Relaxed structures from a DFT study of gaseous Co(CO)2(NO)(PH3); name: dicarbonyl(nitrosyl)(phosphine)cobalt

They can include metastable forms and fragments. An ion may have rearranged or come apart. Learned potentials proposed many of the starting structures.

The neutral form of Co(CO)2(NO)(PH3) (2 C, 1 Co, 3 H, 1 N, 3 O and 1 P atoms, singlet), relaxed in ωB97X-D3(BJ):
11
pbc="F F F"
Co -0.594 0.3 0.169
C -1.604 -1.163 -0.254
O -2.246 -2.07 -0.492
C -0.681 1.291 -1.363
O -0.741 1.934 -2.298
N -0.865 1.069 1.642
O -1.052 1.602 2.661
P 1.457 -0.544 0.009
H 1.818 -1.406 -1.046
H 2.561 0.325 -0.09
H 1.949 -1.339 1.062

The cation of Co(CO)2(NO)(PH3) (2 C, 1 Co, 3 H, 1 N, 3 O and 1 P atoms, charge +1, doublet), relaxed in ωB97X-D3(BJ):
11
pbc="F F F"
Co -0.344 0.374 0.326
C -1.556 -1.136 -0.006
O -2.207 -2.019 -0.235
C -0.716 1.376 -1.289
O -0.946 1.957 -2.221
N -1.104 1.066 1.816
O -1.786 1.657 2.498
P 1.732 -0.617 -0.128
H 1.859 -1.358 -1.313
H 2.836 0.241 -0.251
H 2.232 -1.54 0.804

The anion of Co(CO)2(NO)(PH3) (2 C, 1 Co, 3 H, 1 N, 3 O and 1 P atoms, charge -1, doublet), relaxed in ωB97X-D3(BJ):
11
pbc="F F F"
Co -0.531 0.153 0.157
C -1.556 -1.134 -0.453
O -2.246 -1.974 -0.854
C -0.98 1.511 -0.857
O -1.296 2.402 -1.528
N -0.524 0.495 1.924
O -1.129 0.921 2.868
P 1.519 -0.435 -0.208
H 1.855 -1.655 -0.855
H 2.403 0.329 -1.018
H 2.487 -0.613 0.824

The neutral form of Co(CO)2(PH3) (2 C, 1 Co, 3 H, 2 O and 1 P atoms, doublet), relaxed in ωB97X-D3(BJ):
9
pbc="F F F"
Co -0.62 0.328 0.224
C -2.057 -0.038 -0.806
O -2.976 -0.271 -1.445
C -0.65 1.245 1.778
O -0.691 1.825 2.762
P 1.303 -0.514 -0.471
H 1.638 -0.602 -1.838
H 2.574 -0.09 -0.029
H 1.48 -1.882 -0.173

The cation of Co(CO)2(PH3) (2 C, 1 Co, 3 H, 2 O and 1 P atoms, charge +1, triplet), relaxed in ωB97X-D3(BJ):
9
pbc="F F F"
Co -0.32 0.364 0.456
C -1.871 -0.091 -0.648
O -2.745 -0.365 -1.294
C -1.136 1.455 1.853
O -1.616 2.08 2.65
P 1.544 -0.65 -0.543
H 1.858 -0.244 -1.849
H 2.793 -0.507 0.082
H 1.492 -2.043 -0.707

The anion of Co(CO)2(PH3) (2 C, 1 Co, 3 H, 2 O and 1 P atoms, charge -1, singlet), relaxed in ωB97X-D3(BJ):
9
pbc="F F F"
Co -0.52 0.56 0.008
C -1.96 0.055 -0.789
O -2.967 -0.336 -1.236
C -0.651 1.248 1.581
O -0.808 1.635 2.673
P 1.265 -0.435 -0.48
H 1.704 -0.899 -1.762
H 2.605 -0.101 -0.102
H 1.331 -1.727 0.105
